Relaxed structures: I-42d ZnSnAs2(101) on P3121 Te(10-10)

2 cells of ZnSnAs2(101) on 3 of Te(10-10), with [010] along [0001]; the film is strained by +2.4% and +1.7% in the plane and −1.3% along its normal. The learned potential PET-MAD placed the film on the substrate, for up to three pairs of terminations. DFT then relaxed up to 6 Å on each side of the interface, with the rest of the substrate held and the rest of the film rigid, and the same atoms of each slab alone.

The interface (40 As, 20 Sn, 54 Te and 20 Zn atoms), relaxed in r2SCAN+rVV10:
134
Lattice="0 5.9503 0 -13.3997 0 0 0 0 64" pbc="T T F"
Te -10.651 5.838 7.596
Te -6.184 5.838 7.596
Te -1.718 5.838 7.596
Te -12.331 1.902 8.509
Te -7.864 1.902 8.509
Te -3.398 1.902 8.509
Te -10.583 3.876 9.621
Te -6.116 3.876 9.621
Te -1.65 3.876 9.621
Te -12.827 5.936 11.517
Te -8.36 5.936 11.517
Te -3.894 5.936 11.517
Te -10.118 1.983 12.53
Te -5.651 1.983 12.53
Te -1.185 1.983 12.53
Te -12.807 3.967 13.556
Te -8.341 3.967 13.556
Te -3.874 3.967 13.556
Te -10.574 0 15.372
Te -6.107 0 15.372
Te -1.641 0 15.372
Te -12.351 1.983 16.398
Te -7.885 1.983 16.398
Te -3.418 1.983 16.398
Te -10.574 3.967 17.424
Te -6.107 3.967 17.424
Te -1.641 3.967 17.424
Te -12.807 0 19.24
Te -8.341 0 19.24
Te -3.874 0 19.24
Te -10.118 1.983 20.267
Te -5.651 1.983 20.267
Te -1.185 1.983 20.267
Te -12.807 3.967 21.293
Te -8.341 3.967 21.293
Te -3.874 3.967 21.293
Te -10.574 0 23.109
Te -6.107 0 23.109
Te -1.641 0 23.109
Te -12.351 1.983 24.135
Te -7.885 1.983 24.135
Te -3.418 1.983 24.135
Te -1.697 3.968 25.135
Te -10.602 4.024 25.157
Te -6.106 3.962 25.166
Te -8.374 0.01 26.823
Te -13.149 0.256 27.078
Te -10.005 2.081 27.909
Te -3.732 5.655 27.953
Te -5.841 1.377 28.598
Te -1.755 1.629 28.71
Te -12.672 3.988 28.711
Te -8.271 4.299 29.165
Zn -9.852 0.54 30.17
Te -4.314 2.836 30.476
As -11.952 5.432 30.716
Zn -0.666 0.678 31.247
As -8.976 2.298 31.601
As -2.509 5.093 31.625
Sn -4.395 0.768 32.493
Sn -11.12 3.615 32.461
As -6.483 5.111 32.74
As -13.236 2.139 33.037
Sn -8.355 0.758 33.663
Sn -1.783 3.779 33.745
As -10.476 5.263 34.423
As -3.838 2.332 34.528
Zn -5.792 3.889 34.833
Zn -12.423 0.769 34.95
As -7.72 2.439 35.587
As -1.018 5.414 35.626
Zn -3.019 0.786 36.225
Zn -9.719 3.761 36.225
As -11.667 2.298 36.754
As -4.967 5.273 36.754
Sn -7.047 0.779 37.523
Sn -0.347 3.754 37.523
As -2.361 2.152 38.167
As -9.061 5.128 38.167
Sn -11.061 0.787 38.815
Sn -4.361 3.762 38.815
As -6.433 2.291 39.58
As -13.133 5.266 39.58
Zn -1.673 0.791 40.106
Zn -8.373 3.766 40.106
As -10.378 2.431 40.75
As -3.678 5.406 40.75
Zn -5.696 0.786 41.389
Zn -12.396 3.761 41.389
As -0.945 2.298 41.919
As -7.644 5.273 41.919
Sn -9.724 0.779 42.688
Sn -3.024 3.754 42.688
As -5.038 2.152 43.332
As -11.738 5.128 43.332
Sn -0.338 0.787 43.98
Sn -7.038 3.762 43.98
As -9.111 2.291 44.744
As -2.411 5.266 44.744
Zn -4.35 0.791 45.271
Zn -11.05 3.766 45.271
As -13.055 2.431 45.915
As -6.355 5.406 45.915
Zn -8.373 0.786 46.554
Zn -1.674 3.761 46.554
As -3.622 2.298 47.084
As -10.322 5.273 47.084
Sn -12.401 0.779 47.852
Sn -5.701 3.754 47.852
As -7.715 2.152 48.497
As -1.016 5.128 48.497
Sn -3.015 0.787 49.145
Sn -9.715 3.762 49.145
As -11.788 2.291 49.909
As -5.088 5.266 49.909
Zn -7.028 0.791 50.435
Zn -0.328 3.766 50.435
As -2.317 2.415 51.077
As -9.009 5.409 51.073
Zn -4.339 3.739 51.69
Zn -10.922 0.874 51.766
As -6.281 2.292 52.207
As -12.914 5.339 52.179
Sn -1.622 0.758 53.021
Sn -8.342 3.777 53.036
As -3.626 5.121 53.598
Sn -12.438 3.426 53.845
As -10.245 2.096 53.854
Sn -5.622 0.791 54.288
As -0.887 2.149 55.141
Zn -3.058 3.303 55.115
As -7.738 5.352 55.086
Zn -6.232 3.721 55.846
As -4.715 2.057 56.388

The strained slab of I-42d ZnSnAs2(101) alone (40 As, 20 Sn and 20 Zn atoms), relaxed in r2SCAN+rVV10:
80
Lattice="0 5.9503 0 -13.3997 0 0 0 0 40.32" pbc="T T F"
As -12.037 5.061 7.089
Zn -10.522 0.773 7.642
Zn -0.291 0.343 8.389
As -9.015 2.407 8.4
As -2.462 5.148 8.363
Sn -11.136 3.798 9.194
As -6.521 5.115 9.618
Sn -4.307 0.46 9.685
As -13.124 2.178 9.881
Sn -8.432 0.831 10.455
Sn -1.723 3.758 10.475
As -3.847 2.41 11.307
As -10.49 5.298 11.273
Zn -5.847 3.891 11.719
Zn -12.432 0.796 11.803
As -7.754 2.454 12.413
As -1.05 5.411 12.413
Zn -3.035 0.816 13.051
Zn -9.735 3.791 13.051
As -11.683 2.327 13.581
As -4.983 5.302 13.581
Sn -7.063 0.809 14.349
Sn -0.363 3.784 14.349
As -2.377 2.182 14.994
As -9.077 5.157 14.994
Sn -11.077 0.816 15.641
Sn -4.377 3.791 15.641
As -6.449 2.321 16.406
As -13.149 5.296 16.406
Zn -1.689 0.82 16.932
Zn -8.389 3.795 16.932
As -10.394 2.461 17.576
As -3.694 5.436 17.576
Zn -5.712 0.816 18.216
Zn -12.412 3.791 18.216
As -0.961 2.327 18.745
As -7.66 5.302 18.745
Sn -9.74 0.809 19.514
Sn -3.04 3.784 19.514
As -5.054 2.182 20.158
As -11.754 5.157 20.158
Sn -0.354 0.816 20.806
Sn -7.054 3.791 20.806
As -9.127 2.321 21.57
As -2.427 5.296 21.57
Zn -4.366 0.82 22.097
Zn -11.066 3.795 22.097
As -13.071 2.461 22.741
As -6.371 5.436 22.741
Zn -8.389 0.816 23.38
Zn -1.69 3.791 23.38
As -3.638 2.327 23.91
As -10.338 5.302 23.91
Sn -12.417 0.809 24.678
Sn -5.717 3.784 24.678
As -7.731 2.182 25.323
As -1.032 5.157 25.323
Sn -3.031 0.816 25.971
Sn -9.731 3.791 25.971
As -11.804 2.321 26.735
As -5.104 5.296 26.735
Zn -7.044 0.82 27.262
Zn -0.344 3.795 27.262
As -2.333 2.444 27.903
As -9.025 5.439 27.9
Zn -4.355 3.769 28.516
Zn -10.938 0.903 28.592
As -6.297 2.322 29.033
As -12.93 5.369 29.005
Sn -1.638 0.788 29.847
Sn -8.358 3.806 29.862
As -3.642 5.151 30.424
As -10.261 2.125 30.68
Sn -12.454 3.456 30.671
Sn -5.638 0.821 31.114
Zn -3.074 3.332 31.941
As -7.754 5.382 31.912
As -0.903 2.179 31.967
Zn -6.248 3.751 32.672
As -4.731 2.087 33.214
